Relaxed structures from a DFT study of As on Ga's site near the interface of Al2O3 on As-terminated In0.5Ga0.5As(001)

They can include metastable forms and reference structures, such as a clean host or a free molecule. Learned potentials proposed many of the starting structures, and made any amorphous part.

A periodic cell (Al116As113Ga47H8In48O162, charge +1, net moment 1 μB), relaxed in HSE06:
494
Lattice="11.849 11.7451 0 -11.849 11.7451 0 -0.5169 -0.4714 31.2563" pbc="T T T"
As 4.155 4.734 0.201
As -10.914 12.476 0.221
As 0.934 12.47 0.221
As -3.9 13.804 0.238
As 7.944 13.805 0.238
As 4.156 16.467 0.197
As -3.726 7.729 0.278
As -3.729 19.474 0.272
As -1.205 4.836 0.4
H 5.25 5.773 0.39
As -1.206 16.573 0.393
H 5.252 17.505 0.39
As 0.662 6.498 0.486
As 0.663 18.235 0.478
As -8.382 9.355 0.632
As 3.46 9.351 0.631
As 9.596 9.686 0.64
As -2.25 9.686 0.652
In -0.047 2.754 1.548
In -6.052 8.718 1.534
In 5.79 8.718 1.534
In -0.047 14.493 1.547
Ga -9.18 11.482 1.591
Ga 2.664 11.478 1.606
In -6.108 14.712 1.644
Ga 8.515 11.742 1.74
In 5.728 14.693 1.66
Ga -3.326 11.744 1.751
Ga 2.624 5.727 1.893
Ga -2.843 5.926 1.879
In -0.146 8.608 1.874
Ga 2.621 17.456 1.886
Ga -2.84 17.674 1.869
In -0.153 20.344 1.855
As -7.716 13.077 2.989
As 4.124 13.067 3.006
As -4.471 4.404 3.117
As -1.761 13.132 3.106
As 10.078 13.141 3.097
As -4.465 16.155 3.115
As 4.185 7.202 3.174
As -4.611 10.166 3.21
As 7.238 10.17 3.199
As 4.19 18.936 3.164
As 1.409 4.116 3.287
As 1.396 10.133 3.296
As 1.417 15.852 3.281
As 1.391 21.875 3.274
As -1.703 7.295 3.513
As -1.7 19.039 3.508
In 11.551 11.58 4.621
In -6.175 11.706 4.617
In 5.653 11.667 4.633
Ga -8.956 14.501 4.647
Ga -3.149 14.578 4.58
Ga 8.686 14.571 4.59
Ga 2.761 20.348 4.643
In 5.718 5.732 4.677
Ga 2.804 8.643 4.681
In -0.257 11.618 4.659
Ga 2.85 14.467 4.678
In 5.712 17.465 4.685
In -0.127 5.652 4.769
Ga 8.639 8.747 4.757
Ga -3.197 8.756 4.774
In -0.134 17.376 4.751
As -7.701 10.124 6.099
As 4.128 10.163 6.141
As 1.422 13.03 6.123
As -10.464 13.061 6.064
As -4.516 13.102 6.087
As 7.313 13.1 6.083
As -1.819 4.239 6.157
As 4.179 4.223 6.167
As -4.569 7.225 6.16
As 1.45 7.182 6.172
As -1.802 10.189 6.204
As 10.023 10.187 6.2
As -1.818 15.98 6.161
As 4.176 15.954 6.162
As 1.446 18.905 6.167
As -4.566 18.969 6.163
In -0.186 2.792 7.616
Ga 2.795 5.715 7.618
Ga -3.175 5.755 7.62
In -0.18 8.662 7.616
In 5.715 8.708 7.636
As -9.08 11.598 7.635
Ga 2.762 11.588 7.64
Ga -3.163 11.659 7.62
Ga 8.654 11.659 7.617
In -6.051 14.55 7.625
In -0.167 14.519 7.588
In 5.762 14.517 7.649
Ga 2.794 17.431 7.615
Ga -3.17 17.503 7.611
In -0.21 20.38 7.57
In -6.115 8.69 7.672
As -4.525 4.286 9.103
As 1.404 4.27 9.075
As -1.802 7.214 9.091
As 4.138 7.19 9.074
As 1.404 10.122 9.108
As -4.508 10.179 9.095
As 7.323 10.177 9.093
As -1.776 13.087 9.076
As 4.147 13.056 9.107
As 10.055 13.087 9.071
As -4.514 16.044 9.114
As 1.403 16.001 9.075
As 4.138 18.917 9.073
As -1.801 18.958 9.096
As 1.37 21.824 9.13
As -7.642 13.119 9.175
Ga -3.133 2.826 10.544
Ga -3.117 14.567 10.538
In -0.221 17.447 10.543
In -0.213 -0.099 10.567
Ga 2.754 2.847 10.587
In -0.229 5.712 10.552
In 5.703 5.75 10.581
Ga 2.768 8.623 10.559
Ga -3.15 8.706 10.581
Ga 8.689 8.715 10.571
In -6.059 11.588 10.644
In -0.193 11.611 10.555
In 5.749 11.613 10.608
Ga 2.779 14.548 10.551
In 5.707 17.475 10.588
Ga 2.805 20.335 10.584
As 1.379 1.383 12.012
As -4.551 7.225 12.018
As 1.362 7.164 12.012
As -7.665 10.058 12.014
As 4.181 10.058 12.002
As 1.378 13.124 12.002
As 7.361 13.143 12.026
As -4.474 13.155 12.038
As 1.359 18.904 12.015
As -4.547 18.976 12.017
As -1.77 4.219 12.057
As 4.135 4.268 12.081
As -1.77 10.173 12.055
As 10.081 10.169 12.051
As -1.765 15.964 12.058
As 4.127 15.993 12.067
Ga -9.057 11.595 13.334
Ga 2.791 11.593 13.323
Ga -3.196 5.713 13.425
Ga -3.194 17.46 13.42
Ga 2.669 5.686 13.516
In -0.187 8.657 13.509
Ga -3.083 11.728 13.511
Ga 8.758 11.732 13.503
Ga 2.676 17.413 13.51
In -0.186 20.403 13.511
In -0.175 2.801 13.619
In -6.093 8.639 13.613
In 5.749 8.649 13.6
In -0.166 14.538 13.611
In -6.053 14.588 13.566
In 5.794 14.584 13.56
As -10.43 10.246 14.827
As 1.42 10.247 14.826
As -7.704 13.004 14.807
As 4.144 13 14.803
As 4.011 7.14 14.949
As -1.875 7.151 14.876
As -4.448 10.272 14.906
As 7.403 10.27 14.901
As -1.874 18.896 14.875
As 4.009 18.876 14.947
As -4.543 4.416 15.062
As -4.54 16.166 15.063
As -1.718 1.345 15.156
As 1.383 4.25 15.153
As -1.713 13.092 15.158
As 1.385 15.989 15.152
Ga -3.069 8.78 16.321
Ga 8.78 8.781 16.319
Ga -9.004 8.869 16.297
Ga 2.845 8.876 16.3
In -6.226 11.551 16.387
In 5.626 11.552 16.382
Ga -9.067 14.278 16.431
Ga 2.785 14.272 16.43
Ga -3.148 2.941 16.481
In -0.327 5.797 16.49
Ga -3.146 14.686 16.481
In -0.324 17.539 16.487
In 5.511 5.729 16.577
In -11.935 11.519 16.621
In -0.083 11.517 16.62
In 5.511 17.469 16.579
As -5.276 7.977 17.514
As 0.737 7.992 17.503
As 6.575 7.98 17.514
As 0.737 19.736 17.5
H -3.42 12.08 17.737
H 8.431 12.08 17.737
As -9.72 12.317 17.784
As 2.13 12.313 17.787
As -4.529 13.115 17.769
As 7.321 13.114 17.769
As -7.273 15.268 17.761
As 4.576 15.264 17.764
As -1.209 9.474 17.922
As -7.165 9.597 17.871
As 4.688 9.603 17.872
As -1.208 21.219 17.92
As -1.856 4.514 18.251
As -1.855 16.26 18.25
H 1.053 7.694 18.953
H 1.056 19.441 18.951
Al 3.016 3.957 19.447
Al 3.015 15.702 19.447
O -2.246 11.516 19.741
O 9.604 11.515 19.741
O 1.415 4.667 19.756
O -4.967 5.908 19.829
O 1.414 16.413 19.756
O -4.966 17.653 19.828
Al -0.159 3.751 19.868
Al -4.931 7.852 19.91
Al 6.919 7.852 19.91
Al -0.159 15.496 19.867
O -0.001 1.965 19.964
Al -3.212 5.72 19.977
O -0.001 13.71 19.963
Al -3.212 17.465 19.976
Al -10.277 12.8 20.08
Al 1.572 12.8 20.08
O -4.904 9.624 20.189
O 6.946 9.624 20.19
Al -4.38 13.494 20.198
Al 7.469 13.494 20.197
O -7.323 12.102 20.313
O 4.526 12.104 20.314
O -3.073 7.493 20.4
O -3.072 19.239 20.399
Al -1.445 1.058 20.502
O -2.713 2.342 20.522
Al -3.514 10.679 20.515
Al 8.335 10.679 20.516
Al -1.445 12.803 20.501
O -2.713 14.088 20.521
O 3.828 5.17 20.564
Al -6.217 10.828 20.626
Al 5.631 10.828 20.622
O 3.828 16.915 20.564
O -9.095 14.244 20.652
O 2.753 14.245 20.654
O -5.75 14.541 20.711
O 6.101 14.543 20.711
Al -7.344 13.71 20.766
Al 4.505 13.712 20.764
Al -6.369 5.756 20.879
Al 5.48 5.756 20.878
O 7.128 11.917 20.949
Al 2.138 5.844 21.047
O -4.72 11.917 20.951
Al 2.138 17.589 21.048
O -6.393 7.521 21.09
O 5.456 7.521 21.089
O -10.718 11.625 21.278
O 1.129 11.626 21.278
O 2.638 7.524 21.407
O 2.638 19.269 21.409
O -0.695 3.869 21.593
O -3.1 4.965 21.603
O 0.399 6.388 21.602
O -0.695 15.614 21.593
O -3.101 16.71 21.602
O 0.399 18.133 21.603
Al -2.009 8.254 21.662
Al -2.009 19.999 21.662
O -0.308 8.888 21.846
O -0.308 20.633 21.847
O -2.712 9.883 21.875
O 9.138 9.883 21.876
Al -2.507 3.329 22.015
Al -7.704 8.325 22.01
Al 4.145 8.326 22.009
O -7.111 10.042 22.016
O 4.738 10.043 22.013
Al -2.507 15.074 22.015
O -1.347 0.748 22.279
O -1.348 12.494 22.279
O -5.601 5.132 22.405
Al 1.085 7.854 22.386
Al -11.204 10.401 22.364
Al 0.645 10.402 22.364
O -5.601 16.877 22.404
Al 1.085 19.598 22.388
O 1.998 4.765 22.502
O -7.429 14.402 22.5
O 4.421 14.402 22.499
Al -5.664 15.077 22.461
Al 6.185 15.077 22.461
O 1.997 16.51 22.502
Al 0.199 4.988 22.632
O -4.049 14.301 22.644
O 7.801 14.301 22.645
Al 0.199 16.733 22.632
Al 2.721 3.2 22.737
Al 2.721 14.945 22.735
Al -3.919 5.897 22.92
Al -3.919 17.642 22.919
O -2.577 7.173 22.985
O -9.921 9.399 23.029
O 1.928 9.4 23.027
O -2.578 18.918 22.984
Al -2.114 10.857 23.221
Al 9.735 10.857 23.221
Al -0.427 1.851 23.327
O 1.248 2.428 23.3
Al -0.428 13.597 23.327
O 1.248 14.173 23.3
Al -7.053 10.98 23.58
Al 4.796 10.981 23.578
O -1.739 3.004 23.67
O -7.743 7.726 23.715
O 4.105 7.727 23.714
O -1.74 14.75 23.67
O -0.44 10.734 23.817
O -5.952 12.494 23.752
O 5.897 12.494 23.752
O -0.44 22.478 23.818
O -3.377 11.771 24.015
O 8.472 11.771 24.015
Al -4.373 13.231 24.014
Al 7.476 13.231 24.014
O 1.24 7.298 24.085
O -8.305 12.26 24.116
O 3.544 12.261 24.114
O 1.24 19.042 24.087
O -4.76 7.043 24.241
O -4.761 18.788 24.24
O -0.396 5.172 24.319
O -5.725 14.9 24.312
O 6.124 14.9 24.312
O -0.396 16.916 24.319
O -3.525 4.857 24.382
O -5.719 10.008 24.37
O 6.13 10.008 24.368
Al -7.207 13.687 24.431
Al 4.642 13.687 24.431
O -3.526 16.602 24.381
O -2.804 9.44 24.518
O 9.045 9.44 24.518
O 3.228 3.296 24.609
Al -3.044 7.719 24.622
Al -9.267 8.57 24.554
Al 2.582 8.571 24.552
O 3.229 15.042 24.608
Al -3.045 19.464 24.621
Al -6.459 7.183 24.782
Al 5.389 7.183 24.781
O -8.083 9.969 24.847
O 3.766 9.97 24.845
Al -1.882 4.291 24.894
Al -1.883 16.037 24.894
O -0.018 1.401 25.001
Al -4.139 10.45 24.954
Al 7.709 10.45 24.952
O -0.019 13.147 25.001
Al -5.168 4.642 25.093
Al -5.169 16.388 25.093
Al 1.537 2.389 25.2
Al 1.537 14.135 25.199
O 5.108 5.478 25.256
Al 0.824 6.089 25.32
O 5.109 17.223 25.257
Al 0.825 17.83 25.321
Al -11.971 11.464 25.393
Al -0.123 11.465 25.393
Al -8.823 11.449 25.666
Al 3.026 11.45 25.665
Al 3.598 4.611 25.8
O -3.945 13.415 25.804
O 7.903 13.414 25.805
Al 3.599 16.355 25.8
O 2.48 5.901 25.939
O -10.489 10.742 25.936
O 1.36 10.743 25.934
O 2.482 17.647 25.94
O -2.27 6.987 25.957
Al -6.53 9.843 25.987
Al 5.318 9.844 25.985
O -2.269 18.73 25.954
O 0.997 3.68 26.234
O 0.998 15.428 26.231
O -6.521 8.087 26.314
O 5.327 8.087 26.313
O 2.229 8.437 26.308
O -9.383 13.046 26.276
O 2.465 13.047 26.274
O -6.904 13.72 26.256
O 4.945 13.721 26.255
O 2.23 20.181 26.31
O -1.981 3.453 26.443
O -1.982 15.199 26.443
O -1.515 11.794 26.481
O 10.335 11.794 26.482
Al -2.32 1.668 26.598
O -4.738 10.246 26.59
O 7.109 10.247 26.588
Al -2.319 13.414 26.597
Al -5.289 14.088 26.747
Al 6.559 14.088 26.749
O 6.822 15.85 26.742
O -5.029 15.85 26.742
O 0.307 6.702 26.912
O -7.429 11.108 26.871
O 4.419 11.109 26.87
O 0.307 18.446 26.913
Al -1.251 7.549 27.239
Al -1.252 19.294 27.237
O -0.697 9.248 27.265
Al 1.142 9.554 27.335
O -0.697 20.992 27.264
Al 1.142 21.297 27.335
O 3.516 3.853 27.444
O 3.515 15.598 27.443
Al 2.158 6.988 27.463
Al -8.343 13.78 27.525
Al 3.506 13.779 27.525
Al 2.16 18.731 27.465
Al 1.115 3.651 27.969
Al -6.634 7.615 28.046
Al 5.213 7.616 28.046
Al -1.214 10.824 27.983
Al 10.634 10.823 27.982
Al 1.117 15.397 27.967
O 3.839 6.527 28.246
Al 7.693 10.018 28.25
O 3.841 18.272 28.247
Al -2.151 3.708 28.295
Al -5.087 4.845 28.341
Al -4.155 10.018 28.252
Al -2.151 15.454 28.295
Al -5.089 16.59 28.34
O -2.47 1.934 28.367
O -5.254 6.578 28.43
O 6.593 6.579 28.428
O -3.451 8.466 28.393
O 8.398 8.466 28.388
O -11.377 11.12 28.376
O 0.473 11.121 28.374
O -2.469 13.679 28.366
O -4.944 13.774 28.413
O 6.904 13.774 28.415
O 1.86 2.125 28.611
O 1.79 8.447 28.648
Al -7.089 11.22 28.632
Al 4.758 11.219 28.632
O 1.86 13.87 28.61
O 1.79 20.192 28.65
O -0.489 4.101 28.672
O 1.693 5.279 28.702
O -2.794 11.116 28.706
O 9.054 11.115 28.706
O -0.487 15.847 28.668
O 1.695 17.026 28.698
O -3.38 4.911 28.754
O -1.504 6.755 28.827
O -7.132 9.156 28.779
O 4.715 9.156 28.778
O -3.381 16.657 28.751
O -1.505 18.501 28.824
O -7.39 13.081 28.89
O 4.459 13.081 28.889
Al 3.618 4.889 28.962
O -5.295 11.178 29
O 6.553 11.178 28.999
Al 3.621 16.633 28.961
Al -3.406 6.856 29.093
Al -3.407 18.601 29.09
O -8.859 11.038 29.182
O 2.989 11.038 29.182
Al -3.848 12.552 29.186
Al 7.999 12.551 29.187
O -6.42 15.839 29.209
O 5.429 15.84 29.208
Al -0.076 5.731 29.323
Al -10.286 12.199 29.337
Al 1.562 12.199 29.34
Al -0.075 17.478 29.315
Al -8.776 9.277 29.573
Al 3.071 9.277 29.575
Al -6.174 14.097 29.679
Al 5.672 14.098 29.681
H -2.376 9.44 30.475
H 9.476 9.432 30.463

A periodic cell (Al116As113Ga47H8In48O162), relaxed in HSE06:
494
Lattice="11.849 11.7451 0 -11.849 11.7451 0 -0.5169 -0.4714 31.2563" pbc="T T T"
As 4.159 4.733 0.197
As -10.915 12.476 0.22
As 0.935 12.465 0.22
As -3.904 13.805 0.238
As 7.936 13.8 0.231
As 4.139 16.416 0.172
As -3.719 7.728 0.269
As -3.731 19.466 0.27
As -1.195 4.836 0.392
H 5.265 5.761 0.385
As -1.219 16.553 0.387
H 5.223 17.464 0.377
As 0.667 6.505 0.48
As 0.652 18.215 0.478
As 3.462 9.35 0.629
As -8.381 9.353 0.63
As -2.24 9.684 0.64
As 9.595 9.677 0.64
In -6.053 8.707 1.532
In 5.788 8.713 1.544
In -0.042 2.755 1.552
Ga -9.187 11.475 1.6
Ga 2.664 11.473 1.61
In -0.062 14.479 1.554
Ga -3.325 11.736 1.745
Ga 8.515 11.738 1.737
In -6.121 14.694 1.659
In 5.734 14.679 1.665
Ga 2.628 5.736 1.887
Ga -2.838 5.923 1.871
In -0.147 8.606 1.879
Ga 2.613 17.412 1.865
Ga -2.846 17.659 1.868
In -0.154 20.332 1.858
As -7.725 13.063 3
As 4.125 13.059 3.012
As -4.464 4.399 3.113
As -1.772 13.124 3.114
As 10.075 13.133 3.084
As -4.474 16.144 3.119
As 4.189 18.887 3.12
As 4.189 7.199 3.18
As -4.604 10.16 3.196
As 7.243 10.164 3.2
As 1.421 4.128 3.275
As 1.396 10.13 3.3
As 1.406 15.835 3.284
As 1.392 21.856 3.274
As -1.702 7.287 3.512
As -1.704 19.024 3.505
In 11.554 11.585 4.612
In -6.19 11.662 4.623
In 5.66 11.661 4.638
Ga -3.17 14.562 4.597
Ga 8.697 14.567 4.588
Ga 2.79 20.307 4.606
In 5.71 5.717 4.691
Ga 2.804 8.639 4.687
In -0.262 11.612 4.665
Ga -8.987 14.489 4.656
Ga 2.85 14.462 4.682
In 5.716 17.461 4.679
In -0.125 5.642 4.769
Ga -3.201 8.748 4.77
Ga 8.645 8.74 4.764
In -0.137 17.367 4.76
As -7.71 10.059 6.042
As -10.485 13.055 6.035
As 4.131 10.159 6.146
As 1.419 13.027 6.129
As -4.549 13.094 6.097
As 7.322 13.096 6.083
As -1.813 4.232 6.163
As 4.175 4.204 6.175
As -4.566 7.216 6.162
As 1.45 7.177 6.176
As -1.811 10.185 6.207
As 10.036 10.181 6.197
As -1.828 15.973 6.165
As 4.178 15.951 6.161
As 1.449 18.9 6.156
As -4.566 18.961 6.165
In -0.161 2.779 7.599
Ga 2.796 5.704 7.622
Ga -3.17 5.751 7.611
In -6.13 8.695 7.642
In -0.184 8.659 7.616
In 5.722 8.703 7.641
As -9.056 11.592 7.629
Ga 2.763 11.586 7.643
Ga -3.182 11.656 7.622
Ga 8.671 11.656 7.617
In -0.172 14.518 7.594
In 5.769 14.516 7.647
Ga 2.795 17.435 7.613
Ga -3.166 17.504 7.624
In -0.19 20.384 7.584
In -6.066 14.542 7.675
As -4.519 4.284 9.104
As 1.415 4.26 9.087
As -1.805 7.215 9.094
As 4.14 7.187 9.079
As 1.403 10.12 9.11
As -4.534 10.184 9.098
As 7.332 10.176 9.094
As -1.784 13.085 9.079
As 4.15 13.057 9.109
As 10.073 13.085 9.071
As 1.403 16.001 9.076
As -4.504 16.051 9.119
As 4.137 18.921 9.072
As -1.796 18.963 9.094
As 1.371 21.805 9.143
As -7.626 13.17 9.25
Ga -3.121 2.821 10.539
In -0.222 5.71 10.545
Ga -3.115 14.573 10.548
In -0.218 17.455 10.545
In -0.189 -0.113 10.561
Ga 2.803 2.878 10.624
In 5.711 5.751 10.589
Ga 2.77 8.621 10.562
Ga -3.162 8.714 10.572
Ga 8.702 8.719 10.576
In -0.197 11.612 10.554
In 5.756 11.613 10.607
Ga 2.78 14.55 10.552
In 5.707 17.479 10.58
Ga 2.789 20.338 10.584
In -6.058 11.632 10.657
As 1.391 1.394 12.009
As -4.552 7.227 12.017
As 1.361 7.168 12.019
As -7.661 10.065 12.008
As 4.183 10.062 12.006
As 1.379 13.124 12.004
As 7.368 13.143 12.027
As 1.366 18.895 12.03
As -4.542 18.984 12.024
As -1.765 4.221 12.059
As 4.142 4.313 12.129
As -1.774 10.176 12.058
As 10.088 10.181 12.058
As -4.451 13.159 12.065
As -1.758 15.972 12.065
As 4.13 15.995 12.069
Ga -9.054 11.6 13.328
Ga 2.792 11.595 13.328
Ga -3.193 5.718 13.42
Ga -3.189 17.467 13.425
Ga 2.672 5.715 13.545
In -0.187 8.664 13.508
Ga -3.068 11.737 13.526
Ga 8.764 11.732 13.506
Ga 2.677 17.409 13.52
In -0.181 20.406 13.509
In -0.163 2.801 13.613
In -6.097 8.647 13.603
In 5.752 8.654 13.605
In -0.162 14.542 13.613
In -6.046 14.597 13.57
In 5.797 14.585 13.554
As -10.422 10.248 14.83
As 1.421 10.251 14.837
As -7.701 13.009 14.807
As 4.147 13.004 14.807
As -1.874 7.155 14.878
As -4.444 10.272 14.906
As 7.407 10.273 14.908
As -1.869 18.902 14.882
As 4.01 7.167 14.979
As 4.014 18.878 14.951
As -4.54 4.419 15.06
As -4.534 16.174 15.074
As -1.71 1.351 15.156
As 1.384 4.256 15.161
As -1.701 13.099 15.174
As 1.39 15.985 15.165
Ga -3.067 8.784 16.323
Ga 8.787 8.787 16.327
Ga -9 8.87 16.301
Ga 2.844 8.894 16.33
In -6.222 11.552 16.381
In 5.634 11.559 16.382
Ga -9.062 14.283 16.431
Ga 2.788 14.269 16.438
Ga -3.141 2.946 16.474
In -0.325 5.803 16.492
Ga -3.14 14.693 16.485
In -0.319 17.543 16.489
In 5.516 5.737 16.584
In -11.927 11.522 16.618
In -0.078 11.523 16.632
In 5.516 17.47 16.579
As -5.274 7.979 17.518
As 0.734 7.997 17.518
As 6.577 7.989 17.525
As 0.741 19.738 17.508
H -3.418 12.082 17.736
H 8.435 12.087 17.735
As -9.716 12.324 17.789
As 2.139 12.312 17.8
As -4.526 13.117 17.767
As 7.327 13.123 17.765
As -7.268 15.269 17.769
As 4.579 15.262 17.774
As -1.21 9.479 17.929
As -7.159 9.602 17.875
As 4.7 9.623 17.896
As -1.199 21.225 17.927
As -1.856 4.519 18.253
As -1.852 16.264 18.255
H 1.042 7.693 18.969
H 1.059 19.44 18.959
Al 3.013 3.957 19.446
Al 3.013 15.705 19.449
O -2.25 11.518 19.744
O 9.598 11.514 19.745
O 1.413 4.666 19.756
O -4.967 5.906 19.832
O 1.413 16.414 19.758
O -4.964 17.65 19.832
Al -0.162 3.751 19.867
Al 6.921 7.849 19.915
Al -4.932 7.851 19.911
Al -0.161 15.497 19.869
O -0.003 1.964 19.966
Al -3.212 5.719 19.977
O -0.001 13.71 19.968
Al -3.209 17.463 19.979
Al -10.279 12.8 20.082
Al 1.572 12.799 20.088
O -4.905 9.622 20.194
O 6.947 9.617 20.203
Al -4.379 13.492 20.192
Al 7.469 13.494 20.19
O -7.327 12.105 20.315
O 4.511 12.107 20.323
O -3.074 7.492 20.402
O -3.07 19.236 20.403
Al -1.448 1.057 20.503
O -2.713 2.341 20.523
Al -3.517 10.68 20.517
Al 8.328 10.68 20.521
Al -1.446 12.804 20.504
O -2.713 14.089 20.524
O 3.827 5.168 20.565
Al -6.223 10.826 20.617
Al 5.615 10.82 20.598
O 3.826 16.917 20.567
O -9.098 14.248 20.665
O 2.749 14.253 20.671
O -5.745 14.543 20.71
O 6.105 14.546 20.71
Al -7.342 13.716 20.759
Al 4.508 13.719 20.761
Al -6.37 5.755 20.88
Al 5.481 5.751 20.879
O -4.726 11.917 20.947
O 7.115 11.917 20.934
Al 2.137 5.843 21.047
Al 2.135 17.591 21.049
O -6.394 7.52 21.091
O 5.456 7.515 21.091
O -10.719 11.625 21.281
O 1.126 11.626 21.285
O 2.637 7.523 21.406
O 2.636 19.27 21.408
O -0.696 3.868 21.593
O -3.1 4.963 21.604
O 0.397 6.386 21.602
O -0.696 15.614 21.595
O -3.1 16.709 21.606
O 0.396 18.134 21.604
Al -2.011 8.255 21.662
Al -2.01 20.001 21.663
O -0.31 8.886 21.848
O -0.309 20.634 21.849
O -2.713 9.884 21.876
O 9.137 9.885 21.878
Al -2.507 3.328 22.016
Al -7.706 8.325 22.009
Al 4.145 8.323 22.007
O -7.115 10.043 22.012
O 4.732 10.039 22.006
Al -2.508 15.073 22.018
O -1.347 0.747 22.28
O -1.351 12.494 22.281
O -5.601 5.131 22.406
Al 1.083 7.852 22.387
Al -11.205 10.402 22.367
Al 0.642 10.399 22.368
O -5.601 16.874 22.406
Al 1.083 19.599 22.389
O 1.997 4.764 22.501
O -7.425 14.401 22.498
O 4.426 14.405 22.498
Al -5.662 15.074 22.461
Al 6.188 15.076 22.46
O 1.996 16.51 22.502
Al 0.199 4.986 22.632
O -4.048 14.298 22.648
O 7.802 14.299 22.646
Al 0.198 16.732 22.633
Al 2.72 3.195 22.72
Al 2.718 14.939 22.715
Al -3.918 5.896 22.919
Al -3.919 17.642 22.921
O -2.579 7.173 22.985
O -9.922 9.399 23.03
O 1.925 9.397 23.029
O -2.578 18.919 22.986
Al -2.116 10.858 23.222
Al 9.736 10.858 23.223
Al -0.426 1.851 23.327
O 1.248 2.428 23.295
Al -0.428 13.597 23.327
O 1.246 14.175 23.294
Al -7.054 10.98 23.577
Al 4.796 10.98 23.569
O -1.739 3.002 23.671
O -7.745 7.726 23.713
O 4.104 7.724 23.712
O -1.74 14.749 23.672
O -0.443 10.732 23.82
O -5.954 12.492 23.754
O 5.896 12.493 23.751
O -0.44 22.479 23.82
O -3.38 11.77 24.016
O 8.47 11.772 24.014
Al -4.375 13.231 24.017
Al 7.473 13.232 24.016
O 1.241 7.294 24.084
O -8.307 12.26 24.113
O 3.542 12.26 24.107
O 1.239 19.042 24.086
O -4.762 7.041 24.241
O -4.762 18.789 24.238
O -0.397 5.17 24.317
O -5.725 14.897 24.312
O 6.127 14.898 24.311
O -0.399 16.917 24.319
O -3.524 4.856 24.381
O -5.721 10.005 24.367
O 6.128 10.006 24.361
Al -7.209 13.687 24.43
Al 4.639 13.688 24.426
O -3.527 16.601 24.383
O -2.806 9.439 24.518
O 9.044 9.441 24.518
O 3.228 3.294 24.604
Al -3.046 7.718 24.622
Al -9.269 8.569 24.555
Al 2.581 8.568 24.552
O 3.227 15.04 24.601
Al -3.047 19.465 24.621
Al -6.461 7.181 24.78
Al 5.388 7.181 24.779
O -8.084 9.969 24.845
O 3.765 9.969 24.84
Al -1.883 4.289 24.895
Al 7.705 10.45 24.948
Al -1.884 16.036 24.897
O -0.012 1.401 24.999
Al -4.143 10.448 24.952
O -0.015 13.146 24.998
Al -5.168 4.642 25.09
Al -5.169 16.384 25.094
Al 1.541 2.391 25.195
Al 1.54 14.136 25.192
O 5.109 5.476 25.255
Al 0.826 6.083 25.319
O 5.107 17.221 25.252
Al 0.824 17.83 25.32
Al -11.97 11.466 25.395
Al -0.122 11.466 25.394
Al -8.823 11.449 25.665
Al 3.026 11.449 25.659
Al 3.598 4.608 25.799
O -3.947 13.413 25.807
O 7.901 13.413 25.806
Al 3.595 16.353 25.793
O 2.483 5.901 25.937
O -10.488 10.741 25.935
O 1.361 10.742 25.931
O 2.481 17.647 25.937
O -2.268 6.983 25.953
Al -6.532 9.842 25.985
Al 5.316 9.843 25.98
O -2.272 18.73 25.954
O 1 3.684 26.227
O 0.998 15.43 26.224
O -6.523 8.085 26.311
O 5.325 8.087 26.309
O 2.231 8.436 26.307
O -9.383 13.047 26.273
O 2.465 13.046 26.268
O -6.906 13.721 26.254
O 4.943 13.722 26.25
O 2.229 20.179 26.31
O -1.982 3.451 26.444
O -1.984 15.198 26.446
O -1.515 11.796 26.481
O 10.335 11.797 26.481
Al -2.324 1.668 26.602
O -4.742 10.245 26.587
O 7.107 10.244 26.583
Al -2.323 13.414 26.603
Al -5.292 14.085 26.75
Al 6.556 14.089 26.748
O -5.03 15.847 26.741
O 6.822 15.85 26.738
O 0.307 6.703 26.906
O -7.43 11.109 26.869
O 4.417 11.109 26.865
O 0.303 18.448 26.908
Al -1.251 7.548 27.236
Al -1.255 19.294 27.237
O -0.697 9.248 27.261
Al 1.143 9.553 27.333
O -0.699 20.993 27.263
Al 1.142 21.296 27.336
O 3.514 3.853 27.443
O 3.51 15.596 27.437
Al 2.157 6.986 27.464
Al -8.345 13.779 27.526
Al 3.503 13.777 27.52
Al 2.157 18.726 27.467
Al 1.118 3.654 27.965
Al -6.636 7.614 28.044
Al 5.211 7.616 28.043
Al -1.215 10.823 27.982
Al 10.633 10.824 27.983
Al 1.119 15.399 27.961
O 3.839 6.526 28.245
Al -4.155 10.017 28.249
Al 7.692 10.017 28.245
O 3.841 18.268 28.245
Al -2.151 3.707 28.299
Al -5.085 4.848 28.336
Al -2.151 15.452 28.303
Al -5.089 16.591 28.339
O -2.472 1.934 28.369
O -5.253 6.581 28.423
O 6.591 6.579 28.422
O -3.446 8.466 28.383
O 8.398 8.465 28.383
O -11.377 11.119 28.373
O 0.473 11.121 28.37
O -2.47 13.679 28.37
O -4.946 13.769 28.414
O 6.899 13.774 28.413
O 1.859 2.125 28.607
O 1.789 8.447 28.646
Al -7.091 11.218 28.631
Al 4.756 11.219 28.627
O 1.856 13.869 28.603
O 1.788 20.19 28.649
O -0.486 4.1 28.666
O -3.38 4.912 28.749
O 1.692 5.282 28.696
O -2.796 11.115 28.703
O 9.05 11.116 28.701
O -0.486 15.847 28.664
O -3.382 16.658 28.748
O 1.692 17.033 28.688
O -1.503 6.754 28.822
O -7.136 9.155 28.774
O 4.713 9.157 28.773
O -1.506 18.5 28.823
O -7.39 13.08 28.889
O 4.457 13.08 28.883
Al 3.619 4.889 28.964
O -5.297 11.173 28.999
O 6.551 11.175 28.993
Al 3.625 16.627 28.957
Al -3.404 6.858 29.092
Al -3.409 18.601 29.092
O -8.861 11.037 29.178
O 2.987 11.038 29.176
Al -3.85 12.549 29.192
Al 7.992 12.549 29.187
O -6.419 15.838 29.205
O 5.43 15.844 29.197
Al -0.078 5.73 29.325
Al -10.288 12.199 29.34
Al 1.561 12.2 29.339
Al -0.076 17.477 29.316
Al -8.778 9.276 29.575
Al 3.07 9.277 29.575
Al -6.175 14.096 29.683
Al 5.667 14.101 29.683
H -2.35 9.424 30.464
H -2.371 21.164 30.462
